Relaxed structures: Y2AsBr3

In Y2AsBr3, one As atom in 4 was replaced by Se or Sn. All runs used one cell of 24 atoms, in which the atoms and the lattice relaxed.

Y2AsBr3 (P4/mmm), relaxed in PBEsol (GPAW):
{"group": "P4/mmm", "cell": {"a": 5.671, "c": 5.519}, "sites": [["As", "1c", 0.5, 0.5, 0], ["Br", "1a", 0, 0, 0], ["Br", "2e", 0, 0.5, 0.5], ["Y", "2f", 0, 0.5, 0]]}

Se substituting for As in Y2AsBr3 (P4/mmm), 1 in 4, relaxed in PBEsol (GPAW):
{"group": "I4/mmm", "cell": {"a": 11.337, "c": 11.039}, "sites": [["As", "2b", 0, 0, 0.5], ["As", "4c", 0, 0.5, 0], ["Br", "8h", 0.2498, 0.2498, 0], ["Br", "16n", 0, 0.2463, 0.2487], ["Se", "2a", 0, 0, 0], ["Y", "8i", 0, 0.2557, 0], ["Y", "8j", 0, 0.2487, 0.5]]}

Sn substituting for As in Y2AsBr3 (P4/mmm), 1 in 4, relaxed in PBEsol (GPAW):
{"group": "I4/mmm", "cell": {"a": 11.499, "c": 10.99}, "sites": [["As", "2b", 0, 0, 0.5], ["As", "4c", 0, 0.5, 0], ["Br", "8h", 0.2482, 0.2482, 0.5], ["Br", "16n", 0, 0.2365, 0.2471], ["Sn", "2a", 0, 0, 0], ["Y", "8i", 0, 0.2661, 0], ["Y", "8j", 0, 0.2459, 0.5]]}
